Relaxed surfaces of Fe3AsV2O12 (Cmcm)

Miller indices refer to the conventional cell with roughly a = 5.6 Å, b = 24.6 Å, c = 6.3 Å. A slab's termination, or an adsorbate's site, needn't be the most stable one. Unless it was free, the lattice is the bulk crystal's, which may come from another functional.

A (010) slab (4 As, 12 Fe, 48 O and 8 V atoms), relaxed in r2SCAN+U with the first 46 atoms held:
72
Lattice="5.549 0 0 0 6.2646 0 0 0 39.077" pbc="T T F"
O 1.401 4.698 11.615
O 4.148 4.698 11.615
As 0 4.698 12.638
O 2.774 0.215 13.366
O 2.774 2.917 13.366
O 0 3.291 13.525
O 0 6.106 13.525
V 2.774 1.566 14.342
O 1.316 1.566 15.328
O 4.233 1.566 15.328
Fe 0 0 15.488
Fe 0 3.132 15.488
O 1.316 4.698 15.649
O 4.233 4.698 15.649
V 2.774 4.698 16.635
O 0 0.159 17.452
O 0 2.974 17.452
O 2.774 3.348 17.611
O 2.774 6.049 17.611
As 0 1.566 18.339
O 1.401 1.566 19.362
O 4.148 1.566 19.362
Fe 2.774 3.15 19.539
Fe 2.774 6.247 19.539
O 1.47 4.698 19.764
O 4.079 4.698 19.764
V 0 4.698 20.758
O 2.774 0.233 21.49
O 2.774 2.899 21.49
O 0 3.365 21.745
O 0 6.032 21.745
V 2.774 1.566 22.477
O 1.305 1.566 23.471
O 4.244 1.566 23.471
Fe 0 0.018 23.697
Fe 0 3.114 23.697
O 1.373 4.698 23.873
O 4.176 4.698 23.873
As 2.774 4.698 24.896
O 0 0.215 25.625
O 0 2.917 25.625
O 2.774 3.291 25.783
O 2.774 6.106 25.783
V 0 1.566 26.601
O 1.459 1.566 27.587
O 4.09 1.566 27.587
O 1.405 4.701 7.432
O 4.144 4.701 7.432
V 2.774 4.701 8.449
Fe 0 4.695 8.589
O 0 0.148 9.396
O 0 2.98 9.394
O 2.774 3.376 9.512
O 2.774 6.028 9.509
V 0 1.565 10.286
O 1.456 1.565 11.26
O 4.093 1.565 11.26
Fe 2.774 0.007 11.427
Fe 2.774 3.121 11.425
Fe 2.774 0.007 27.76
Fe 2.774 3.13 27.756
O 1.445 4.701 27.902
O 4.104 4.701 27.902
V 0 4.664 28.889
O 2.774 0.23 29.691
O 2.774 2.97 29.692
O 0 3.204 29.716
O 0 6.06 29.817
Fe 0 1.521 30.593
As 2.774 1.602 30.672
O 1.452 1.592 31.714
O 4.097 1.592 31.714

A (010) slab (4 As, 12 Fe, 48 O and 8 V atoms), relaxed in r2SCAN+U:
72
Lattice="5.549 0 0 0 6.2646 0 0 0 39.077" pbc="T T F"
O 1.384 4.604 7.357
O 4.165 4.604 7.357
V 2.774 4.582 8.334
Fe 0 4.727 8.555
O 0 0.245 9.192
O 2.774 3.247 9.392
O 2.774 5.913 9.399
O 0 3.06 9.453
As 0 1.572 10.186
O 1.409 1.506 11.171
O 4.14 1.506 11.171
Fe 2.774 3.11 11.296
Fe 2.774 6.191 11.291
O 1.453 4.656 11.533
O 4.096 4.656 11.533
V 0 4.652 12.555
O 2.774 0.182 13.263
O 2.774 2.851 13.259
O 0 3.314 13.531
O 0 5.985 13.536
V 2.774 1.517 14.246
O 1.306 1.517 15.248
O 4.243 1.517 15.248
Fe 0 3.062 15.485
Fe 0 6.238 15.488
O 1.372 4.649 15.66
O 4.177 4.649 15.66
As 2.774 4.649 16.682
O 0 0.166 17.413
O 0 2.867 17.412
O 2.774 3.242 17.571
O 2.774 6.056 17.571
V 0 1.517 18.389
O 1.458 1.517 19.374
O 4.091 1.517 19.374
Fe 2.774 3.083 19.534
Fe 2.774 6.216 19.534
O 1.458 4.649 19.694
O 4.091 4.649 19.694
V 0 4.649 20.679
O 2.774 0.11 21.497
O 2.774 2.924 21.498
O 0 3.298 21.655
O 0 5.999 21.657
As 2.774 1.516 22.386
O 1.372 1.516 23.408
O 4.177 1.516 23.408
Fe 0 3.104 23.58
Fe 0 6.193 23.583
O 1.306 4.649 23.82
O 4.243 4.649 23.82
V 2.774 4.648 24.822
O 0 0.18 25.538
O 0 2.852 25.532
O 2.774 3.313 25.805
O 2.774 5.982 25.81
V 0 1.519 26.514
O 1.453 1.522 27.536
O 4.096 1.522 27.536
Fe 2.774 3.057 27.777
Fe 2.774 6.242 27.772
O 1.409 4.637 27.898
O 4.14 4.637 27.898
As 0 4.703 28.883
O 0 6.191 29.615
O 2.774 0.113 29.676
O 2.774 2.78 29.669
O 0 3.376 29.877
Fe 0 1.593 30.513
V 2.774 1.448 30.734
O 1.384 1.471 31.711
O 4.165 1.471 31.711

A (010) slab (4 As, 12 Fe, 48 O and 8 V atoms), relaxed in r2SCAN+U:
72
Lattice="5.549 0 0 0 6.2646 0 0 0 39.3323" pbc="T T F"
O 0 0.226 7.37
O 0 2.888 7.353
V 0 1.563 8.255
O 1.555 1.567 9.312
O 3.994 1.567 9.312
Fe 2.774 0.081 9.651
Fe 2.774 3.054 9.651
O 1.452 4.699 9.659
O 4.097 4.699 9.659
As 0 4.699 10.624
O 2.774 0.196 11.549
O 2.774 2.937 11.549
O 0 3.307 11.552
O 0 6.091 11.552
V 2.774 1.567 12.5
O 1.3 1.567 13.44
O 4.249 1.567 13.44
Fe 0 3.149 13.528
Fe 0 6.249 13.528
O 1.316 4.699 13.7
O 4.233 4.699 13.7
V 2.774 4.699 14.688
O 0 0.151 15.503
O 0 2.982 15.503
O 2.774 3.347 15.659
O 2.774 6.051 15.659
As 0 1.567 16.379
O 1.401 1.567 17.406
O 4.147 1.567 17.406
Fe 2.774 3.148 17.59
Fe 2.774 6.25 17.59
O 1.471 4.699 17.813
O 4.078 4.699 17.813
V 0 4.699 18.805
O 2.774 0.234 19.54
O 2.774 2.9 19.54
O 0 3.366 19.793
O 0 6.032 19.793
V 2.774 1.567 20.528
O 1.304 1.567 21.519
O 4.245 1.567 21.519
Fe 0 0.016 21.743
Fe 0 3.117 21.743
O 1.373 4.699 21.926
O 4.176 4.699 21.926
As 2.774 4.699 22.953
O 0 0.215 23.673
O 0 2.919 23.673
O 2.774 3.283 23.829
O 2.774 6.114 23.829
V 0 1.567 24.645
O 1.459 1.567 25.632
O 4.09 1.567 25.632
Fe 2.774 0.017 25.805
Fe 2.774 3.117 25.804
O 1.474 4.699 25.893
O 4.075 4.699 25.893
V 0 4.699 26.832
O 2.774 0.175 27.78
O 2.774 2.958 27.78
O 0 3.329 27.783
O 0 6.069 27.783
As 2.774 1.567 28.708
O 1.322 1.566 29.674
O 4.227 1.566 29.674
Fe 0 3.213 29.681
Fe 0 6.186 29.681
O 1.22 4.7 30.02
O 4.329 4.7 30.02
V 2.774 4.695 31.077
O 2.774 3.359 31.963
O 2.774 6.021 31.98

A (021) slab (8 As, 24 Fe, 96 O and 16 V atoms), relaxed in r2SCAN+U with the first 54 atoms held:
144
Lattice="5.549 0 0 0 27.533 0 0 0 27.3219" pbc="T T F"
O 2.774 0.366 11.551
O 0 14.133 11.551
Fe 0 7.301 11.747
Fe 2.774 21.068 11.747
O 0 0.395 11.957
O 2.774 14.162 11.957
O 1.401 2.737 12.341
O 4.148 2.737 12.341
O 1.373 16.503 12.341
O 4.176 16.503 12.341
O 2.774 5.238 12.56
As 2.774 9.09 12.611
O 0 19.005 12.56
As 0 22.857 12.611
Fe 2.774 12.341 12.709
Fe 0 26.108 12.709
As 0 1.826 12.806
As 2.774 15.592 12.806
O 0 5.678 12.858
O 2.774 19.444 12.858
O 1.373 8.179 13.077
O 4.176 8.179 13.077
O 1.401 21.945 13.077
O 4.148 21.945 13.077
O 2.774 10.521 13.461
O 0 24.287 13.461
Fe 2.774 3.615 13.671
Fe 0 17.381 13.671
O 0 10.549 13.867
O 2.774 24.316 13.867
O 1.459 12.911 14.176
O 4.09 12.911 14.176
O 1.316 26.678 14.176
O 4.233 26.678 14.176
O 0 1.676 14.463
V 0 5.405 14.495
O 2.774 15.443 14.463
V 2.774 19.172 14.495
Fe 0 8.743 14.568
V 0 12.033 14.625
Fe 2.774 22.509 14.568
V 2.774 25.8 14.625
O 2.774 1.988 14.724
O 0 15.754 14.724
O 1.47 4.52 14.947
O 4.079 4.52 14.947
O 1.305 18.287 14.947
O 4.244 18.287 14.947
O 0 6.891 15.233
O 2.774 20.657 15.233
Fe 0 0 15.498
Fe 2.774 13.766 15.498
O 2.774 6.876 15.764
O 0 20.642 15.764
O 0 1.998 7.107
O 2.774 15.765 7.107
O 0 7.698 8.133
O 2.774 21.465 8.133
Fe 2.774 0.897 8.427
Fe 0 14.663 8.427
O 0 4.343 8.538
O 2.774 18.109 8.538
V 0 2.598 8.592
V 2.774 16.365 8.592
O 1.383 10.219 8.712
O 4.166 10.219 8.712
O 1.391 23.986 8.712
O 4.158 23.986 8.712
V 0 9.254 8.979
V 2.774 23.021 8.979
Fe 0 6.108 9.057
O 0 12.899 9.059
Fe 2.774 19.875 9.057
O 2.774 26.665 9.059
O 1.425 1.919 9.396
O 4.124 1.919 9.396
O 1.349 15.685 9.397
O 4.2 15.685 9.397
Fe 2.774 10.699 9.915
Fe 0 24.466 9.915
O 2.774 4.059 10.178
O 0 17.826 10.178
O 1.311 6.402 10.448
O 4.238 6.402 10.448
O 1.463 20.168 10.448
O 4.086 20.168 10.448
O 0 8.852 10.608
O 2.774 22.619 10.608
V 0 12.652 10.737
V 2.774 26.418 10.737
Fe 2.774 2.214 10.926
V 2.774 5.522 10.938
O 2.774 9.125 10.943
Fe 0 15.981 10.926
V 0 19.288 10.938
O 0 22.892 10.943
O 1.481 11.802 11.147
O 4.068 11.802 11.147
O 1.293 25.569 11.147
O 4.256 25.569 11.147
O 1.255 9.269 16.069
O 4.294 9.269 16.069
O 1.519 23.035 16.069
O 4.03 23.035 16.069
O 0 11.907 16.271
O 2.774 25.673 16.271
V 2.774 1.735 16.372
V 0 15.501 16.372
Fe 2.774 5.135 16.523
V 2.774 8.397 16.543
O 2.774 12.177 16.527
Fe 0 18.902 16.523
V 0 22.163 16.543
O 0 25.943 16.527
O 1.308 0.855 16.835
O 4.241 0.855 16.835
O 1.467 14.621 16.835
O 4.082 14.621 16.835
O 2.774 3.164 17.136
O 0 16.931 17.136
Fe 0 10.301 17.324
Fe 2.774 24.068 17.324
O 1.339 5.308 17.803
O 4.21 5.308 17.803
O 1.436 19.074 17.803
O 4.113 19.074 17.803
O 2.774 8.197 18.112
O 0 21.964 18.112
Fe 0 1.142 18.208
As 2.774 11.772 18.169
Fe 2.774 14.909 18.208
As 0 25.538 18.169
As 0 4.634 18.51
O 1.393 10.89 18.519
O 4.156 10.89 18.519
As 2.774 18.401 18.509
O 1.381 24.657 18.519
O 4.168 24.657 18.519
O 0 2.926 18.674
O 2.774 16.692 18.674
O 2.774 13.257 19.056
O 0 27.023 19.056
O 0 4.944 20.213
O 2.774 18.711 20.213

A (011) slab (8 As, 24 Fe, 96 O and 16 V atoms), relaxed in r2SCAN+U:
144
Lattice="5.549 0 0 0 25.3047 0 0 0 28.4546" pbc="T T F"
O 0 7.822 6.862
O 0 19.823 6.947
Fe 0 6.404 8.035
O 2.774 3.583 8.149
V 0 9.052 8.125
O 2.774 16.097 8.099
O 1.397 9.994 8.19
O 4.152 9.994 8.19
As 0 19.993 8.679
Fe 0 14.34 8.872
O 0 12.448 9.004
O 0 21.661 8.986
O 1.314 5.733 9.146
O 4.235 5.733 9.146
O 1.361 19.205 9.195
O 4.188 19.205 9.195
V 2.774 4.667 9.304
O 0 7.955 9.457
Fe 2.774 10.081 9.527
O 0 24.871 9.46
V 2.774 15.894 9.691
O 2.774 8.294 10.148
O 1.322 14.965 10.136
O 4.227 14.965 10.136
Fe 0 23.132 10.073
O 1.363 1.756 10.388
O 4.186 1.756 10.388
Fe 2.774 19.184 10.537
O 2.774 21.167 10.484
As 0 0.825 10.623
V 0 11.842 10.58
O 2.774 17.305 10.615
Fe 0 6.277 10.718
O 2.774 4.038 10.857
O 1.488 10.91 10.853
O 4.061 10.91 10.853
O 0 4.499 11.341
O 0 17.045 11.402
O 1.309 23.267 11.463
O 4.24 23.267 11.463
Fe 2.774 2.231 11.577
Fe 0 15.105 11.644
O 0 13.083 11.666
V 2.774 22.314 11.661
As 2.774 7.878 11.778
O 1.367 6.923 12.057
O 4.182 6.923 12.057
O 0 0.248 12.21
O 2.774 13.09 12.207
O 1.466 19.287 12.245
O 4.083 19.287 12.245
Fe 2.774 11.155 12.453
V 0 18.322 12.462
O 2.774 0.5 12.596
O 2.774 9.187 12.789
V 0 3.894 12.912
Fe 0 23.834 13.003
O 1.458 2.963 13.202
O 4.091 2.963 13.202
O 1.366 15.258 13.184
O 4.183 15.258 13.184
O 2.774 21.627 13.168
O 0 9.019 13.274
As 2.774 14.28 13.384
O 0 21.938 13.5
Fe 2.774 19.749 13.687
Fe 0 7.159 13.791
O 0 5.215 13.923
O 1.454 11.312 13.991
O 4.095 11.312 13.991
O 0 17.668 13.999
V 2.774 25.281 14.157
V 0 10.349 14.286
O 2.774 17.962 14.444
O 2.774 5.111 14.52
O 1.32 24.319 14.452
O 4.229 24.319 14.452
Fe 2.774 3.167 14.651
Fe 0 15.88 14.755
O 2.774 13.693 14.943
As 0 21.349 15.059
O 2.774 1.307 15.168
O 1.317 7.362 15.241
O 4.232 7.362 15.241
O 0 14.003 15.274
O 1.408 20.372 15.258
O 4.141 20.372 15.258
Fe 2.774 11.797 15.441
V 2.774 6.432 15.531
O 0 1.138 15.654
O 0 9.826 15.847
V 2.774 17.308 15.98
Fe 0 24.474 15.99
O 2.774 10.078 16.233
O 1.309 16.342 16.197
O 4.24 16.342 16.197
O 0 22.54 16.236
O 1.407 3.402 16.386
O 4.142 3.402 16.386
As 0 2.447 16.665
V 0 13.317 16.782
Fe 2.774 20.524 16.798
O 2.774 22.547 16.776
Fe 0 8.095 16.866
O 1.466 12.363 16.98
O 4.083 12.363 16.98
O 2.774 18.585 17.04
O 2.774 5.827 17.102
O 0 6.288 17.585
O 1.287 24.72 17.591
O 4.262 24.72 17.591
Fe 2.774 4.049 17.725
As 2.774 9.5 17.819
O 0 18.325 17.827
Fe 0 16.445 17.906
V 2.774 23.787 17.863
O 0 14.463 17.959
O 1.412 8.57 18.054
O 4.137 8.57 18.054
O 0 2.031 18.295
O 1.452 20.666 18.305
O 4.097 20.666 18.305
Fe 2.774 12.498 18.371
V 0 19.736 18.75
Fe 0 0.244 18.917
O 2.774 2.37 18.987
O 2.774 10.759 18.982
V 0 5.659 19.139
O 1.413 16.426 19.247
O 4.135 16.426 19.247
O 1.46 4.593 19.296
O 4.089 4.593 19.296
O 2.774 23.181 19.439
O 2.774 13.971 19.458
Fe 2.774 21.288 19.57
As 2.774 15.639 19.763
O 1.378 0.331 20.253
O 4.171 0.331 20.253
V 2.774 1.272 20.319
O 0 6.743 20.294
O 0 19.533 20.343
Fe 2.774 3.921 20.407
O 2.774 15.811 21.495
O 2.774 2.503 21.581
